Relaxed structures from a DFT study of the Al vacancy at the threading edge (a-type) dislocation in AlN (P63mc)

They can include metastable forms and reference structures, such as a clean host or a free molecule. Learned potentials proposed many of the starting structures, and made any amorphous part.

The defect in the perfect supercell (Al335N336, charge -2, net moment 1 μB), relaxed in r2SCAN:
671
Lattice="17.088 -18.8346 0 20.1949 18.8346 0 0 0 9.9566" pbc="T T T"
N 15.514 -14.331 1.871
N 18.662 -14.33 1.871
N 21.762 -14.342 1.875
N 10.865 -11.654 1.882
N 17.088 -11.654 1.873
N 23.311 -11.653 1.883
N 13.968 -11.646 1.881
N 20.208 -11.646 1.881
N 9.317 -8.966 1.885
N 12.422 -8.962 1.884
N 15.533 -8.965 1.882
N 18.644 -8.965 1.883
N 21.755 -8.961 1.885
N 24.86 -8.965 1.886
N 7.766 -6.278 1.885
N 10.872 -6.275 1.886
N 13.98 -6.276 1.886
N 17.088 -6.276 1.886
N 20.196 -6.276 1.886
N 23.305 -6.275 1.887
N 26.41 -6.277 1.887
N 29.516 -6.279 1.886
N 6.215 -3.59 1.882
N 9.321 -3.587 1.885
N 12.428 -3.587 1.887
N 15.535 -3.587 1.887
N 18.642 -3.587 1.888
N 21.749 -3.587 1.888
N 24.856 -3.586 1.887
N 27.961 -3.588 1.886
N 31.067 -3.591 1.883
N 1.56 -0.924 1.871
N 4.664 -0.898 1.873
N 7.771 -0.896 1.882
N 10.877 -0.897 1.886
N 13.983 -0.897 1.888
N 17.088 -0.898 1.889
N 20.194 -0.898 1.889
N 23.3 -0.897 1.888
N 26.406 -0.897 1.886
N 29.512 -0.897 1.883
N 32.618 -0.899 1.873
N 35.723 -0.924 1.871
N 3.134 1.803 1.871
N 6.232 1.799 1.881
N 9.33 1.796 1.885
N 12.432 1.794 1.888
N 15.536 1.793 1.889
N 18.641 1.792 1.889
N 21.746 1.792 1.889
N 24.851 1.793 1.887
N 27.953 1.795 1.885
N 31.051 1.799 1.881
N 34.149 1.802 1.871
N 7.777 4.489 1.883
N 10.88 4.486 1.887
N 13.984 4.483 1.888
N 17.089 4.482 1.889
N 20.194 4.482 1.889
N 23.299 4.483 1.888
N 26.403 4.485 1.886
N 29.506 4.488 1.883
N 32.609 4.493 1.875
N 9.327 7.178 1.886
N 12.431 7.174 1.888
N 15.535 7.172 1.888
N 18.641 7.171 1.888
N 21.747 7.171 1.888
N 24.852 7.173 1.887
N 27.957 7.177 1.885
N 10.877 9.867 1.887
N 13.981 9.862 1.887
N 17.087 9.86 1.887
N 20.194 9.859 1.886
N 23.301 9.86 1.886
N 26.407 9.863 1.886
N 15.532 12.548 1.885
N 18.64 12.546 1.883
N 21.748 12.546 1.883
N 24.857 12.549 1.884
N 17.083 15.229 1.881
N 20.195 15.232 1.875
N 23.306 15.23 1.881
N 17.088 -17.04 2.08
Al 17.088 -15.214 2.41
Al 1.582 0.881 2.41
Al 35.701 0.881 2.41
Al 13.983 -15.247 2.454
Al 20.193 -15.247 2.454
Al 12.427 -12.558 2.468
Al 15.53 -12.556 2.457
Al 18.646 -12.556 2.458
Al 21.749 -12.558 2.468
Al 10.873 -9.866 2.473
Al 13.978 -9.866 2.472
Al 17.088 -9.874 2.467
Al 20.197 -9.866 2.472
Al 23.303 -9.866 2.474
Al 26.41 -9.865 2.476
Al 9.318 -7.174 2.474
Al 12.425 -7.175 2.475
Al 15.534 -7.179 2.474
Al 18.641 -7.18 2.474
Al 21.75 -7.175 2.476
Al 24.857 -7.174 2.476
Al 27.964 -7.174 2.476
Al 4.658 -4.485 2.472
Al 7.763 -4.482 2.473
Al 10.871 -4.483 2.475
Al 13.979 -4.486 2.476
Al 17.087 -4.488 2.476
Al 20.195 -4.487 2.477
Al 23.304 -4.484 2.477
Al 26.412 -4.483 2.476
Al 29.52 -4.482 2.474
Al 3.105 -1.797 2.458
Al 6.206 -1.789 2.467
Al 9.316 -1.792 2.474
Al 12.425 -1.794 2.476
Al 15.533 -1.796 2.477
Al 18.641 -1.796 2.478
Al 21.749 -1.795 2.478
Al 24.858 -1.793 2.477
Al 27.967 -1.792 2.474
Al 31.077 -1.789 2.467
Al 34.178 -1.797 2.458
Al 4.663 0.901 2.458
Al 7.767 0.899 2.473
Al 10.874 0.897 2.476
Al 13.981 0.896 2.478
Al 17.088 0.895 2.478
Al 20.195 0.895 2.478
Al 23.302 0.896 2.478
Al 26.409 0.897 2.476
Al 29.516 0.899 2.473
Al 32.62 0.901 2.458
Al 6.212 3.59 2.468
Al 9.32 3.588 2.474
Al 12.427 3.587 2.477
Al 15.534 3.586 2.478
Al 18.641 3.586 2.478
Al 21.748 3.586 2.478
Al 24.856 3.587 2.477
Al 27.963 3.588 2.474
Al 31.071 3.589 2.468
Al 7.768 6.279 2.473
Al 10.874 6.278 2.476
Al 13.981 6.277 2.477
Al 17.088 6.277 2.478
Al 20.195 6.277 2.478
Al 23.302 6.278 2.477
Al 26.409 6.278 2.475
Al 29.515 6.279 2.473
Al 12.428 8.969 2.477
Al 15.535 8.968 2.477
Al 18.642 8.968 2.476
Al 21.748 8.968 2.476
Al 24.855 8.969 2.475
Al 27.962 8.969 2.475
Al 13.982 11.659 2.476
Al 17.089 11.66 2.474
Al 20.195 11.659 2.473
Al 23.301 11.66 2.474
Al 26.408 11.659 2.475
Al 15.536 14.349 2.473
Al 18.643 14.351 2.468
Al 21.746 14.351 2.468
Al 20.195 17.043 2.454
N 17.088 -15.234 4.336
N 1.564 0.891 4.335
N 35.719 0.891 4.336
N 13.973 -15.242 4.352
N 20.203 -15.242 4.352
N 12.422 -12.552 4.367
N 21.754 -12.551 4.368
N 15.532 -12.546 4.358
N 18.645 -12.546 4.359
N 10.871 -9.862 4.373
N 13.978 -9.859 4.371
N 17.088 -9.862 4.369
N 20.198 -9.859 4.372
N 23.306 -9.862 4.373
N 26.412 -9.864 4.375
N 9.319 -7.173 4.374
N 12.426 -7.171 4.374
N 15.534 -7.173 4.374
N 18.642 -7.173 4.374
N 21.751 -7.171 4.375
N 24.857 -7.173 4.376
N 27.963 -7.175 4.376
N 4.663 -4.489 4.372
N 7.767 -4.484 4.373
N 10.874 -4.483 4.375
N 13.981 -4.483 4.376
N 17.088 -4.484 4.376
N 20.195 -4.483 4.377
N 23.303 -4.483 4.377
N 26.409 -4.484 4.376
N 29.515 -4.485 4.374
N 3.113 -1.8 4.359
N 6.216 -1.794 4.369
N 9.322 -1.793 4.374
N 12.429 -1.794 4.376
N 15.535 -1.794 4.377
N 18.642 -1.794 4.378
N 21.748 -1.794 4.378
N 24.854 -1.793 4.377
N 27.961 -1.794 4.374
N 31.067 -1.795 4.369
N 34.17 -1.801 4.359
N 4.67 0.895 4.359
N 7.774 0.897 4.372
N 10.878 0.897 4.375
N 13.983 0.896 4.377
N 17.089 0.896 4.378
N 20.194 0.896 4.378
N 23.3 0.896 4.377
N 26.405 0.897 4.375
N 29.509 0.897 4.372
N 32.613 0.895 4.359
N 6.221 3.591 4.368
N 9.326 3.589 4.374
N 12.431 3.587 4.377
N 15.536 3.586 4.378
N 18.641 3.585 4.378
N 21.747 3.586 4.378
N 24.852 3.587 4.376
N 27.957 3.588 4.373
N 31.063 3.59 4.368
N 7.772 6.281 4.373
N 10.877 6.278 4.376
N 13.983 6.277 4.377
N 17.088 6.275 4.378
N 20.194 6.275 4.377
N 23.3 6.276 4.377
N 26.405 6.278 4.375
N 29.511 6.28 4.373
N 12.429 8.968 4.376
N 15.534 8.966 4.376
N 18.641 8.964 4.376
N 21.747 8.965 4.376
N 24.854 8.966 4.375
N 27.96 8.969 4.375
N 13.98 11.656 4.375
N 17.087 11.654 4.374
N 20.194 11.654 4.373
N 23.302 11.655 4.373
N 26.409 11.657 4.374
N 15.532 14.345 4.372
N 18.64 14.343 4.368
N 21.749 14.343 4.368
N 20.195 17.032 4.352
Al 17.088 -17.04 4.935
Al 15.539 -14.357 4.946
Al 18.637 -14.357 4.946
Al 1.549 -0.889 4.946
Al 35.734 -0.889 4.946
Al 3.098 1.794 4.946
Al 34.185 1.794 4.946
Al 21.741 -14.354 4.956
Al 10.877 -11.661 4.961
Al 13.985 -11.665 4.958
Al 17.088 -11.67 4.957
Al 20.191 -11.665 4.958
Al 23.299 -11.662 4.962
Al 9.32 -8.969 4.963
Al 12.428 -8.971 4.962
Al 15.535 -8.975 4.961
Al 18.64 -8.975 4.961
Al 21.748 -8.971 4.963
Al 24.855 -8.969 4.964
Al 7.765 -6.276 4.963
Al 10.872 -6.278 4.964
Al 13.981 -6.281 4.964
Al 17.087 -6.283 4.964
Al 20.194 -6.282 4.965
Al 23.303 -6.279 4.965
Al 26.411 -6.277 4.965
Al 29.518 -6.276 4.965
Al 6.208 -3.583 4.961
Al 9.317 -3.586 4.963
Al 12.425 -3.589 4.965
Al 15.534 -3.59 4.966
Al 18.641 -3.591 4.966
Al 21.749 -3.589 4.966
Al 24.858 -3.587 4.966
Al 27.966 -3.585 4.964
Al 31.074 -3.583 4.962
Al 4.651 -0.891 4.957
Al 7.76 -0.895 4.961
Al 10.871 -0.897 4.965
Al 13.979 -0.899 4.966
Al 17.087 -0.899 4.967
Al 20.195 -0.899 4.967
Al 23.303 -0.898 4.966
Al 26.413 -0.896 4.965
Al 29.523 -0.895 4.962
Al 32.632 -0.891 4.958
Al 6.206 1.794 4.958
Al 9.317 1.794 4.963
Al 12.426 1.793 4.966
Al 15.534 1.792 4.967
Al 18.641 1.792 4.968
Al 21.749 1.793 4.967
Al 24.857 1.793 4.966
Al 27.965 1.794 4.963
Al 31.077 1.794 4.958
Al 7.764 4.483 4.962
Al 10.873 4.484 4.965
Al 13.981 4.484 4.967
Al 17.088 4.483 4.967
Al 20.195 4.484 4.967
Al 23.302 4.484 4.966
Al 26.41 4.484 4.965
Al 29.519 4.483 4.961
Al 32.63 4.481 4.956
Al 9.32 7.175 4.964
Al 12.428 7.175 4.966
Al 15.535 7.175 4.966
Al 18.641 7.175 4.966
Al 21.748 7.175 4.966
Al 24.856 7.175 4.965
Al 27.963 7.175 4.964
Al 10.875 9.867 4.965
Al 13.982 9.867 4.965
Al 17.089 9.867 4.965
Al 20.195 9.867 4.965
Al 23.301 9.867 4.964
Al 26.408 9.867 4.964
Al 15.537 12.559 4.963
Al 18.642 12.56 4.962
Al 21.748 12.56 4.961
Al 24.853 12.559 4.963
Al 17.092 15.254 4.959
Al 20.195 15.256 4.956
Al 23.298 15.254 4.958
N 17.088 -17.04 6.83
N 15.524 -14.348 6.831
N 18.652 -14.347 6.831
N 1.55 -0.906 6.831
N 35.733 -0.906 6.831
N 3.113 1.802 6.831
N 34.169 1.802 6.831
N 21.758 -14.344 6.853
N 10.868 -11.655 6.86
N 13.977 -11.655 6.855
N 17.088 -11.66 6.857
N 20.199 -11.655 6.855
N 23.308 -11.655 6.86
N 9.318 -8.966 6.863
N 12.424 -8.965 6.861
N 15.534 -8.967 6.861
N 18.642 -8.967 6.861
N 21.752 -8.964 6.862
N 24.859 -8.966 6.864
N 7.766 -6.277 6.863
N 10.873 -6.276 6.864
N 13.981 -6.277 6.864
N 17.088 -6.277 6.864
N 20.196 -6.277 6.865
N 23.304 -6.276 6.865
N 26.41 -6.277 6.865
N 29.516 -6.279 6.864
N 6.214 -3.587 6.861
N 9.321 -3.587 6.863
N 12.428 -3.587 6.865
N 15.535 -3.587 6.866
N 18.642 -3.587 6.866
N 21.748 -3.587 6.866
N 24.856 -3.587 6.865
N 27.962 -3.587 6.864
N 31.069 -3.588 6.861
N 4.659 -0.896 6.857
N 7.768 -0.896 6.861
N 10.876 -0.897 6.864
N 13.982 -0.897 6.866
N 17.088 -0.898 6.867
N 20.194 -0.898 6.867
N 23.301 -0.897 6.866
N 26.407 -0.897 6.865
N 29.514 -0.897 6.861
N 32.623 -0.896 6.857
N 6.22 1.796 6.855
N 9.326 1.795 6.862
N 12.431 1.794 6.865
N 15.536 1.793 6.867
N 18.641 1.792 6.867
N 21.747 1.792 6.867
N 24.852 1.793 6.865
N 27.957 1.794 6.862
N 31.063 1.795 6.855
N 7.774 4.487 6.861
N 10.879 4.485 6.864
N 13.983 4.483 6.866
N 17.088 4.482 6.867
N 20.194 4.482 6.867
N 23.299 4.483 6.866
N 26.404 4.484 6.864
N 29.509 4.487 6.86
N 32.613 4.49 6.853
N 9.325 7.177 6.864
N 12.43 7.174 6.865
N 15.535 7.173 6.866
N 18.641 7.171 6.866
N 21.747 7.172 6.866
N 24.853 7.173 6.865
N 27.958 7.176 6.863
N 10.876 9.867 6.865
N 13.982 9.863 6.865
N 17.087 9.861 6.864
N 20.194 9.86 6.864
N 23.301 9.862 6.864
N 26.407 9.864 6.864
N 18.64 12.549 6.861
N 21.748 12.549 6.86
N 15.533 12.552 6.862
N 24.855 12.552 6.862
N 17.086 15.242 6.855
N 20.195 15.237 6.853
N 23.303 15.242 6.855
Al 13.992 -15.252 7.439
Al 20.184 -15.253 7.44
Al 12.431 -12.56 7.447
Al 21.745 -12.56 7.447
Al 13.981 -9.872 7.45
Al 4.654 -4.48 7.45
Al 6.208 3.587 7.447
Al 31.074 3.587 7.447
Al 18.643 14.356 7.447
Al 21.747 14.356 7.447
Al 20.195 17.054 7.44
Al 17.088 -15.266 7.503
Al 15.537 -12.577 7.455
Al 18.639 -12.577 7.455
Al 10.874 -9.867 7.451
Al 17.088 -9.878 7.451
Al 20.194 -9.873 7.45
Al 23.302 -9.867 7.452
Al 26.409 -9.865 7.454
Al 9.318 -7.174 7.453
Al 12.426 -7.176 7.452
Al 15.534 -7.181 7.453
Al 18.641 -7.181 7.453
Al 21.749 -7.177 7.453
Al 24.857 -7.175 7.454
Al 27.965 -7.173 7.454
Al 7.762 -4.481 7.452
Al 10.87 -4.484 7.453
Al 13.979 -4.487 7.454
Al 17.087 -4.488 7.455
Al 20.195 -4.487 7.455
Al 23.304 -4.485 7.455
Al 26.412 -4.483 7.454
Al 29.521 -4.481 7.453
Al 3.089 -1.78 7.455
Al 6.202 -1.787 7.451
Al 9.314 -1.791 7.453
Al 12.425 -1.795 7.455
Al 15.533 -1.796 7.456
Al 18.641 -1.796 7.456
Al 21.749 -1.795 7.456
Al 24.858 -1.793 7.455
Al 27.968 -1.791 7.453
Al 31.081 -1.787 7.451
Al 34.193 -1.78 7.455
Al 1.536 0.908 7.504
Al 4.64 0.906 7.455
Al 7.76 0.9 7.45
Al 10.872 0.897 7.454
Al 13.98 0.896 7.456
Al 17.088 0.895 7.456
Al 20.195 0.895 7.457
Al 23.303 0.896 7.456
Al 26.411 0.898 7.454
Al 29.523 0.9 7.45
Al 32.642 0.906 7.455
Al 35.747 0.908 7.504
Al 9.318 3.587 7.452
Al 12.427 3.587 7.455
Al 15.534 3.586 7.456
Al 18.641 3.586 7.457
Al 21.749 3.587 7.456
Al 24.856 3.587 7.455
Al 27.965 3.588 7.452
Al 7.766 6.278 7.451
Al 10.874 6.278 7.454
Al 13.981 6.278 7.455
Al 17.088 6.278 7.456
Al 20.195 6.278 7.456
Al 23.302 6.278 7.455
Al 26.409 6.278 7.453
Al 29.517 6.277 7.45
Al 12.428 8.969 7.455
Al 15.535 8.969 7.455
Al 18.642 8.969 7.454
Al 21.748 8.969 7.454
Al 24.855 8.969 7.453
Al 27.962 8.969 7.452
Al 13.983 11.661 7.453
Al 17.089 11.661 7.452
Al 20.195 11.662 7.451
Al 23.301 11.661 7.452
Al 26.407 11.661 7.452
Al 15.541 14.355 7.45
N 13.961 -15.235 9.336
N 20.215 -15.235 9.336
N 17.088 -15.039 9.302
N 12.413 -12.546 9.346
N 15.503 -12.516 9.346
N 18.673 -12.516 9.347
N 21.764 -12.546 9.347
N 17.088 -9.859 9.349
N 13.97 -9.848 9.349
N 20.206 -9.848 9.349
N 4.668 -4.502 9.349
N 3.125 -1.84 9.347
N 6.218 -1.796 9.349
N 31.064 -1.797 9.349
N 34.157 -1.841 9.347
N 1.732 0.794 9.303
N 35.55 0.794 9.302
N 4.71 0.905 9.347
N 7.787 0.899 9.349
N 29.495 0.898 9.349
N 32.572 0.905 9.347
N 6.23 3.596 9.347
N 31.053 3.595 9.346
N 15.526 14.332 9.349
N 18.64 14.332 9.347
N 21.749 14.332 9.347
N 20.195 17.018 9.336
N 10.868 -9.86 9.351
N 23.309 -9.859 9.352
N 26.413 -9.863 9.354
N 9.319 -7.173 9.353
N 12.423 -7.168 9.352
N 15.534 -7.171 9.352
N 18.643 -7.171 9.353
N 21.753 -7.167 9.353
N 24.858 -7.171 9.354
N 27.963 -7.175 9.354
N 7.768 -4.485 9.352
N 10.873 -4.481 9.353
N 13.981 -4.482 9.354
N 17.088 -4.483 9.355
N 20.195 -4.482 9.355
N 23.303 -4.481 9.355
N 26.409 -4.483 9.354
N 29.514 -4.486 9.353
N 9.323 -1.793 9.352
N 12.429 -1.793 9.354
N 15.535 -1.794 9.355
N 18.641 -1.794 9.356
N 21.748 -1.794 9.356
N 24.854 -1.793 9.355
N 27.959 -1.794 9.353
N 10.883 0.897 9.353
N 13.985 0.896 9.355
N 17.089 0.896 9.356
N 20.194 0.895 9.356
N 23.298 0.896 9.355
N 26.4 0.897 9.353
N 9.33 3.59 9.352
N 12.432 3.587 9.355
N 15.536 3.586 9.356
N 18.641 3.585 9.356
N 21.746 3.585 9.356
N 24.851 3.587 9.354
N 27.953 3.589 9.352
N 7.777 6.284 9.351
N 10.879 6.279 9.354
N 13.983 6.276 9.355
N 17.088 6.275 9.356
N 20.194 6.274 9.355
N 23.299 6.275 9.355
N 26.404 6.278 9.353
N 29.506 6.283 9.35
N 12.429 8.967 9.354
N 15.534 8.964 9.355
N 18.641 8.962 9.354
N 21.747 8.963 9.354
N 24.854 8.965 9.353
N 27.959 8.969 9.352
N 20.194 11.648 9.351
N 13.978 11.652 9.353
N 17.086 11.65 9.352
N 23.302 11.651 9.352
N 26.41 11.654 9.352
Al 15.551 -14.36 9.914
Al 18.625 -14.361 9.914
Al 21.745 -14.351 9.93
Al 10.871 -11.659 9.938
Al 13.971 -11.652 9.936
Al 17.088 -11.68 9.923
Al 20.204 -11.652 9.936
Al 23.305 -11.659 9.939
Al 9.318 -8.967 9.941
Al 12.423 -8.965 9.94
Al 15.534 -8.976 9.937
Al 18.641 -8.976 9.938
Al 21.752 -8.966 9.941
Al 24.858 -8.968 9.943
Al 7.764 -6.276 9.941
Al 10.871 -6.276 9.942
Al 13.98 -6.281 9.942
Al 17.087 -6.283 9.942
Al 20.195 -6.281 9.942
Al 23.304 -6.277 9.943
Al 26.411 -6.277 9.943
Al 29.519 -6.276 9.942
Al 6.207 -3.583 9.937
Al 9.316 -3.585 9.941
Al 12.425 -3.588 9.943
Al 15.534 -3.59 9.944
Al 18.641 -3.591 9.944
Al 21.749 -3.589 9.944
Al 24.858 -3.587 9.944
Al 27.967 -3.585 9.942
Al 31.076 -3.583 9.938
Al 1.552 -0.877 9.915
Al 4.642 -0.886 9.923
Al 7.76 -0.893 9.938
Al 10.871 -0.897 9.942
Al 13.98 -0.899 9.944
Al 17.087 -0.899 9.945
Al 20.195 -0.899 9.945
Al 23.303 -0.898 9.945
Al 26.412 -0.896 9.943
Al 29.522 -0.893 9.938
Al 32.641 -0.886 9.923
Al 35.731 -0.877 9.914
Al 3.089 1.786 9.915
Al 6.224 1.799 9.936
Al 9.325 1.795 9.941
Al 12.429 1.793 9.944
Al 15.535 1.792 9.945
Al 18.641 1.792 9.946
Al 21.748 1.792 9.945
Al 24.854 1.793 9.944
Al 27.958 1.795 9.941
Al 31.059 1.799 9.936
Al 34.194 1.786 9.914
Al 7.769 4.487 9.939
Al 10.875 4.485 9.943
Al 13.981 4.484 9.945
Al 17.088 4.483 9.946
Al 20.195 4.483 9.945
Al 23.301 4.484 9.945
Al 26.408 4.485 9.943
Al 29.514 4.487 9.939
Al 32.626 4.483 9.929
Al 9.323 7.176 9.942
Al 12.428 7.175 9.944
Al 15.535 7.174 9.945
Al 18.641 7.174 9.945
Al 21.748 7.174 9.944
Al 24.855 7.175 9.943
Al 27.961 7.176 9.942
Al 10.876 9.867 9.943
Al 13.981 9.864 9.944
Al 17.088 9.864 9.943
Al 20.195 9.864 9.943
Al 23.301 9.865 9.942
Al 26.408 9.865 9.942
Al 15.534 12.552 9.941
Al 18.643 12.554 9.939
Al 21.747 12.554 9.939
Al 24.856 12.553 9.94
Al 17.087 15.236 9.936
Al 23.303 15.236 9.936
Al 20.195 15.251 9.93
